Relaxed structures: Ia-3 Sc2O3(110) on Fd-3m C(110)

1 cell of Sc2O3(110) on 8 of C(110), with [1-11] along [1-1-2]; the film is strained by +2.3% and +2.3% in the plane and −1.6% along its normal. The learned potential PET-MAD placed the film on the substrate, for up to three pairs of terminations. DFT then relaxed up to 6 Å on each side of the interface, with the rest of the substrate held and the rest of the film rigid, and the same atoms of each slab alone.

The strained slab of Ia-3 Sc2O3(110) alone (72 O and 48 Sc atoms), relaxed in r2SCAN+rVV10:
120
Lattice="5.0329 7.1176 0 -5.0329 7.1176 0 0 0 33.6" pbc="T T F"
O -1.282 3.204 7.211
O -1.235 6.523 7.29
O 1.707 2.901 7.49
O 3.084 6.765 7.467
Sc -2.604 8.019 7.481
Sc -2.476 4.799 7.632
Sc 2.494 4.848 7.652
O -3.871 6.559 7.785
Sc 2.566 8.746 7.798
O 1.19 10.368 7.819
Sc 0.039 3.271 8.782
O -1.122 11.702 8.985
O 1.166 5.125 9.08
Sc 4.607 6.623 9.07
O -1.545 8.453 9.084
Sc -0.365 6.635 9.164
O 1.155 8.084 9.306
O 3.934 8.653 9.312
O -1.502 4.773 9.382
Sc 0.038 9.909 9.399
O 1.11 2.877 10.624
O -3.883 6.732 10.561
Sc 2.514 4.543 10.691
O 1.543 10.337 10.833
O 3.448 6.45 10.942
Sc -2.552 8.394 10.926
Sc 2.487 8.376 10.903
Sc -2.562 5.111 11.137
O -1.167 6.789 11.153
O -1.217 10.097 11.204
Sc -0.033 13.994 12.35
O 1.489 4.904 12.418
O 1.057 8.128 12.419
O 3.801 8.718 12.512
Sc 0.311 3.054 12.586
Sc 0.339 10.172 12.587
O -1.224 4.508 12.662
Sc -0.033 6.349 12.825
O -3.542 8.331 12.754
O 1.053 12.211 12.754
O -1.23 10.28 13.984
O 3.873 6.44 14.053
Sc 2.465 8.127 14.06
O -1.589 6.773 14.225
Sc -2.552 4.833 14.299
Sc 2.481 4.835 14.3
O 1.517 10.013 14.373
O 1.088 3.227 14.547
Sc -2.537 8.661 14.538
O 1.158 6.504 14.615
O -1.124 4.575 15.845
O 3.47 8.456 15.843
Sc -0.039 10.435 15.774
O 1.155 12.278 15.936
Sc -0.409 6.616 16.013
Sc 4.655 6.614 16.012
O -3.871 8.066 16.086
Sc -0.04 2.793 16.248
O -1.128 8.657 16.18
O -1.56 11.881 16.181
O 1.155 6.724 17.41
Sc -2.536 4.566 17.483
O 1.096 9.999 17.474
O 1.512 3.22 17.648
Sc -2.553 8.395 17.723
Sc 2.482 8.392 17.724
O -1.584 6.447 17.801
O -1.225 2.942 18.038
Sc 2.465 5.102 17.963
O 3.866 6.788 17.973
Sc -0.033 6.877 19.198
O -3.976 8.128 19.268
O 1.489 12.022 19.267
Sc 0.339 3.054 19.436
O -1.232 8.718 19.361
Sc 0.311 10.171 19.435
O -1.224 11.626 19.511
O 1.054 5.093 19.603
O 1.491 8.331 19.603
Sc -0.033 13.467 19.674
O -1.23 3.162 20.833
O -1.159 6.44 20.902
Sc -2.568 8.127 20.909
Sc -2.552 4.835 21.148
Sc 2.481 4.833 21.148
O 3.444 6.773 21.073
O 1.517 2.895 21.222
Sc 2.496 8.661 21.387
O 1.088 10.344 21.396
O -3.875 6.504 21.464
Sc -0.056 3.32 22.594
O -1.532 8.487 22.667
O -1.111 11.678 22.676
O 1.164 5.176 22.773
Sc -0.366 6.617 22.804
Sc 4.621 6.634 22.831
O 1.16 8.064 22.913
O -1.573 4.769 23.027
O 3.909 8.647 23
Sc -0.027 9.879 23.033
O 1.164 2.882 24.215
O -3.834 6.773 24.237
Sc 2.541 4.592 24.315
O 1.563 10.3 24.475
O 3.476 6.442 24.617
Sc -2.514 8.409 24.605
Sc 2.522 8.328 24.664
O -1.127 6.794 24.758
Sc -2.534 5.08 24.889
O -1.183 10.083 24.933
Sc -4.918 6.958 25.927
O -1.08 1.59 25.995
Sc 0.32 3.018 26.047
O 1.502 4.881 26.043
Sc 0.422 10.186 26.076
O -1.113 4.586 26.235
Sc 0.129 6.25 26.21
O 0.962 8.166 26.173
O 0.826 12.156 26.334
O -3.515 8.423 26.377

The interface (176 C, 16 H, 72 O and 48 Sc atoms), relaxed in r2SCAN+rVV10:
312
Lattice="5.0329 7.1176 0 -5.0329 7.1176 0 0 0 48" pbc="T T F"
H -0.001 1.197 6.754
H -1.259 3.25 6.754
H 1.258 3.25 6.754
H -2.518 4.755 6.754
H -0.001 4.755 6.754
H 2.515 4.755 6.754
H -3.775 6.809 6.754
H -1.259 6.809 6.754
H 1.258 6.809 6.754
H 3.774 6.809 6.754
H -2.518 8.314 6.754
H -0.001 8.314 6.754
H 2.515 8.314 6.754
H -1.259 10.368 6.754
H 1.257 10.368 6.754
H -0.001 11.873 6.754
C 0 1.797 7.665
C -1.258 2.65 7.666
C 1.258 2.65 7.666
C -2.517 5.356 7.665
C 0 5.356 7.665
C 2.516 5.356 7.665
C -3.775 6.209 7.666
C -1.258 6.209 7.666
C 1.258 6.209 7.666
C 3.775 6.209 7.666
C -2.517 8.915 7.665
C 0 8.915 7.665
C 2.516 8.915 7.665
C -1.258 9.768 7.666
C 1.258 9.768 7.666
C 0 12.474 7.665
C 0 0.886 8.894
C -1.259 3.561 8.894
C 1.258 3.561 8.894
C -2.517 4.444 8.894
C 0 4.444 8.894
C 2.516 4.444 8.894
C -3.775 7.12 8.894
C -1.259 7.12 8.894
C 1.258 7.12 8.894
C 3.774 7.12 8.894
C -2.517 8.003 8.894
C 0 8.003 8.894
C 2.516 8.003 8.894
C -1.259 10.679 8.894
C 1.258 10.679 8.894
C 0 11.562 8.894
C -1.259 2.669 10.15
C 1.258 2.669 10.15
C -3.775 6.227 10.15
C -1.259 6.227 10.15
C 1.258 6.228 10.15
C 3.774 6.228 10.15
C -1.259 9.786 10.15
C 1.258 9.786 10.15
C 0 1.778 10.15
C -2.516 5.337 10.15
C 0 5.337 10.15
C 2.517 5.337 10.15
C -2.516 8.896 10.15
C 0 8.896 10.15
C 2.517 8.896 10.15
C 0 12.455 10.15
C 0 0.89 11.404
C -1.258 3.559 11.404
C 1.258 3.559 11.404
C -2.517 4.448 11.404
C 0 4.449 11.404
C 2.517 4.448 11.404
C -3.775 7.118 11.404
C -1.258 7.118 11.404
C 1.258 7.118 11.404
C 3.775 7.118 11.404
C -2.516 8.007 11.404
C 0 8.007 11.404
C 2.516 8.007 11.404
C -1.258 10.676 11.404
C 1.258 10.676 11.404
C 0 11.566 11.404
C 0 1.779 12.663
C -1.258 2.669 12.663
C 1.258 2.669 12.663
C -2.517 5.338 12.663
C 0 5.338 12.663
C 2.517 5.338 12.663
C -3.775 6.228 12.663
C -1.258 6.228 12.663
C 1.258 6.228 12.663
C 3.775 6.228 12.663
C -2.517 8.897 12.663
C 0 8.897 12.663
C 2.516 8.897 12.663
C -1.258 9.787 12.663
C 1.258 9.787 12.663
C 0 12.456 12.663
C 0 0.89 13.921
C -1.258 3.559 13.921
C 1.258 3.559 13.921
C -2.517 4.448 13.921
C 0 4.449 13.921
C 2.517 4.448 13.921
C -3.775 7.118 13.921
C -1.258 7.118 13.921
C 1.258 7.118 13.921
C 3.775 7.118 13.921
C -2.516 8.007 13.921
C 0 8.007 13.921
C 2.516 8.007 13.921
C -1.258 10.676 13.921
C 1.258 10.676 13.921
C 0 11.566 13.921
C 0 1.779 15.179
C -1.258 2.669 15.179
C 1.258 2.669 15.179
C -2.517 5.338 15.179
C 0 5.338 15.179
C 2.517 5.338 15.179
C -3.775 6.228 15.179
C -1.258 6.228 15.179
C 1.258 6.228 15.179
C 3.775 6.228 15.179
C -2.517 8.897 15.179
C 0 8.897 15.179
C 2.516 8.897 15.179
C -1.258 9.787 15.179
C 1.258 9.787 15.179
C 0 12.456 15.179
C 0 0.89 16.437
C -1.258 3.559 16.437
C 1.258 3.559 16.437
C -2.517 4.448 16.437
C 0 4.449 16.437
C 2.517 4.448 16.437
C -3.775 7.118 16.437
C -1.258 7.118 16.437
C 1.258 7.118 16.437
C 3.775 7.118 16.437
C -2.516 8.007 16.437
C 0 8.007 16.437
C 2.516 8.007 16.437
C -1.258 10.676 16.437
C 1.258 10.676 16.437
C 0 11.566 16.437
C 0.002 1.769 17.692
C -1.257 2.657 17.69
C 1.257 2.656 17.68
C -2.518 5.335 17.694
C -0.001 5.339 17.691
C 2.515 5.339 17.689
C -3.774 6.22 17.709
C -1.257 6.219 17.695
C 1.257 6.228 17.682
C 3.772 6.225 17.692
C -2.517 8.891 17.689
C -0.001 8.911 17.689
C 2.515 8.902 17.69
C -1.257 9.788 17.698
C 1.258 9.796 17.708
C -0.002 12.461 17.692
C 0.011 0.835 18.983
C -1.262 3.591 18.984
C 1.26 3.601 18.96
C -2.519 4.436 18.968
C 0.002 4.414 18.971
C 2.515 4.432 18.952
C -3.767 7.106 18.987
C -1.257 7.153 18.991
C 1.261 7.181 18.966
C 3.773 7.163 18.983
C -2.525 7.966 18.961
C -0.005 8.005 18.98
C 2.513 8.023 18.964
C -1.255 10.723 18.99
C 1.258 10.699 18.984
C 0.007 11.555 18.99
C -1.254 2.536 20.019
C 1.253 2.553 19.965
C -1.233 6.095 20.034
C 1.266 6.129 19.966
C 3.786 6.11 20.017
C 0.01 1.871 20.063
C 0.016 5.435 20.069
C 2.506 5.413 20.094
C -2.537 8.97 20.069
C -0.046 9.002 20.075
C -1.271 9.679 20.061
C -0.022 12.553 20.1
C -2.473 5.355 20.157
C 2.521 8.939 20.158
C 1.233 9.79 20.236
C -3.743 6.199 20.274
O 1.177 10.403 21.548
O -3.652 6.792 21.596
Sc 2.32 5.346 22.339
Sc -2.972 8.706 22.319
Sc -2.404 4.636 22.388
Sc 2.269 8.491 22.395
O 1.006 6.8 22.533
O 3.596 7.056 22.471
O 1.482 3.5 22.573
O -1.473 2.912 22.662
O -1.361 8.698 23.546
Sc -0.03 13.636 23.68
O -1.375 11.918 23.783
Sc -0.021 3.285 23.94
O -0.946 5.209 23.878
O -4.057 8.331 24.021
Sc -0.077 10.336 23.952
O 1.342 11.98 24.014
Sc -0.052 7.095 24.173
O 1.293 8.846 24.264
Sc -2.547 8.821 25.43
O -1.45 2.993 25.529
O 4.045 6.843 25.491
O 1.327 3.54 25.624
Sc -2.159 4.996 25.616
Sc 2.832 5.013 25.688
O 1.316 6.47 25.713
O -1.464 7.056 25.817
O -0.986 10.249 25.796
Sc 2.504 8.319 25.885
O 1.306 12.225 27.029
Sc -0.032 2.954 27.104
O -3.657 8.385 27.098
Sc -0.016 6.778 27.344
O 0.946 8.718 27.269
Sc -0.017 13.898 27.344
O -0.98 4.84 27.418
O 3.623 5.172 27.592
Sc -0.001 10.606 27.583
O 3.694 8.449 27.66
Sc -2.536 5.263 28.819
O 0.972 3.283 28.888
O 1.411 6.52 28.889
O -1.342 7.106 28.981
Sc -2.876 8.559 29.057
Sc 2.126 8.561 29.057
O -1.336 10.011 29.13
O -4.057 6.708 29.226
O 1.408 10.602 29.224
Sc 2.495 4.738 29.293
O -1.401 4.826 30.518
Sc 0 6.511 30.528
O 3.691 8.669 30.455
O -0.985 12.283 30.692
Sc -0.015 3.219 30.768
O 0.951 8.392 30.846
Sc -0.017 10.34 30.768
O -3.664 8.733 31.018
Sc -0.032 14.164 31.008
O 1.31 4.887 31.082
Sc 2.502 8.822 32.243
O -1.008 6.849 32.312
O -1.441 10.073 32.313
O 1.303 10.663 32.405
Sc -2.187 4.999 32.48
Sc 2.874 4.999 32.48
O -1.007 3.158 32.648
O -3.722 6.453 32.555
O 3.589 7.038 32.648
Sc -2.531 8.294 32.718
O 1.306 5.107 33.878
O 1.376 8.385 33.947
Sc -0.033 10.071 33.953
O 0.946 1.6 34.118
Sc -0.017 6.78 34.193
Sc -0.016 13.895 34.193
O -0.98 11.958 34.267
Sc -0.001 3.488 34.431
O -1.409 5.172 34.441
O -1.339 8.449 34.509
Sc 2.497 5.263 35.668
O -3.622 6.52 35.738
O 0.972 10.401 35.737
O 3.691 7.106 35.83
Sc -2.907 8.561 35.906
Sc 2.157 8.559 35.906
O -1.336 2.893 35.979
O 1.407 3.484 36.073
Sc -2.537 4.738 36.142
O 0.976 6.708 36.075
O -1.353 8.63 37.286
O -1.401 11.941 37.337
Sc -0.005 13.617 37.35
O -0.988 5.165 37.546
Sc -0.024 3.238 37.583
Sc -0.017 10.336 37.564
O -4.109 8.393 37.66
Sc -0.058 7.071 37.79
O 1.352 8.735 37.867
O 1.313 11.998 37.933
O 3.96 6.847 39.1
Sc -2.614 8.819 39.093
O -1.474 2.961 39.176
O 1.306 3.53 39.183
Sc 2.824 4.982 39.32
Sc -2.149 4.985 39.424
O 1.293 6.489 39.411
O -1.029 10.269 39.405
O -1.454 7.027 39.504
Sc 2.42 8.345 39.707
Sc -0.106 2.87 40.692
O -3.752 8.371 40.686
O 1.304 12.179 40.718
Sc -0.037 6.765 40.837
Sc -0.089 13.936 40.841
O -0.636 4.849 41.03
O 0.758 8.713 41.006
Sc 0.035 10.714 41.002
O -1.337 12.208 41.187
O 3.749 8.414 41.271

The strained slab of Ia-3 Sc2O3(110) alone (72 O and 48 Sc atoms), relaxed in r2SCAN+rVV10:
120
Lattice="5.0329 7.1176 0 -5.0329 7.1176 0 0 0 33.6" pbc="T T F"
O 1.043 10.266 7.218
O -3.287 6.533 7.268
O 1.606 3.407 7.432
Sc 2.44 5.33 7.384
O 3.676 6.983 7.358
Sc -2.89 8.507 7.527
Sc 2.233 8.56 7.539
O -1.398 2.865 7.612
O 1.065 6.696 7.556
Sc -2.579 4.619 7.676
O -1.286 8.613 8.667
Sc 0.065 13.61 8.71
O -1.34 11.902 8.84
Sc 0.042 3.247 8.931
O -0.91 5.131 8.981
Sc 0.045 10.282 8.997
O -4.032 8.389 9.125
Sc 0.017 6.986 9.281
O 1.401 8.696 9.382
O 1.365 11.914 9.36
O -1.346 2.928 10.597
O 4.139 6.807 10.571
Sc -2.446 8.814 10.562
O 1.404 3.511 10.682
Sc -2.06 4.94 10.765
Sc 2.929 4.959 10.788
O 1.397 6.398 10.821
O -1.361 7.014 10.922
O -0.934 10.205 10.928
Sc 2.616 8.255 11.001
O 1.404 12.186 12.135
Sc 0.066 2.915 12.21
O -3.559 8.347 12.204
Sc 0.082 6.739 12.45
O 1.044 8.679 12.375
O -0.882 4.802 12.524
Sc 0.081 13.859 12.45
Sc 0.097 10.567 12.689
O -1.311 12.251 12.698
O 3.792 8.411 12.766
Sc -2.438 5.224 13.925
O 1.07 3.245 13.994
O 1.509 6.482 13.995
O -1.244 7.067 14.087
Sc -2.778 8.521 14.163
Sc 2.224 8.522 14.163
O -1.238 9.972 14.236
O -3.959 6.67 14.332
O 1.506 10.563 14.331
Sc 2.594 4.699 14.399
O -1.303 4.788 15.624
Sc 0.098 6.473 15.634
O 3.789 8.63 15.561
O -0.887 12.245 15.799
Sc 0.083 3.181 15.874
Sc 0.081 10.302 15.874
O 1.049 8.354 15.952
O -3.566 8.695 16.124
Sc 0.066 14.126 16.114
O 1.408 4.848 16.188
Sc 2.6 8.783 17.349
O -0.91 6.811 17.418
O -1.343 10.034 17.419
O 1.401 10.625 17.511
Sc -2.089 4.96 17.586
Sc 2.972 4.961 17.586
O -3.624 6.415 17.661
O -0.909 3.12 17.754
O 3.687 7 17.754
Sc -2.433 8.256 17.824
O 1.404 5.068 18.984
O 1.474 8.347 19.053
Sc 0.066 10.033 19.059
O 1.044 1.562 19.224
Sc 0.081 6.742 19.299
Sc 0.082 13.857 19.299
O -0.882 11.92 19.373
Sc 0.097 3.45 19.538
O -1.311 5.133 19.547
O -1.241 8.411 19.615
Sc 2.595 5.224 20.774
O -3.524 6.482 20.844
O 1.07 10.362 20.843
O 3.789 7.067 20.936
Sc -2.808 8.522 21.012
Sc 2.255 8.521 21.012
O -1.238 2.855 21.085
O 1.506 3.446 21.18
Sc -2.439 4.699 21.248
O 1.074 6.67 21.18
O -1.255 8.591 22.392
O -1.303 11.903 22.443
Sc 0.093 13.579 22.456
Sc 0.074 3.2 22.689
O -0.89 5.126 22.652
Sc 0.081 10.297 22.67
O -4.011 8.355 22.766
Sc 0.041 7.032 22.896
O 1.45 8.696 22.973
O 1.411 11.96 23.039
O 4.058 6.809 24.206
Sc -2.516 8.781 24.199
O -1.376 2.923 24.282
O 1.404 3.492 24.289
Sc 2.922 4.944 24.426
Sc -2.05 4.946 24.53
O 1.391 6.451 24.517
O -0.931 10.23 24.511
O -1.356 6.989 24.61
Sc 2.518 8.307 24.813
Sc -0.008 2.832 25.798
O -3.654 8.333 25.792
O 1.403 12.141 25.823
Sc 0.061 6.727 25.943
Sc 0.009 13.898 25.947
O -0.538 4.81 26.136
O 0.856 8.674 26.112
Sc 0.133 10.676 26.108
O -1.239 12.169 26.293
O 3.847 8.376 26.377
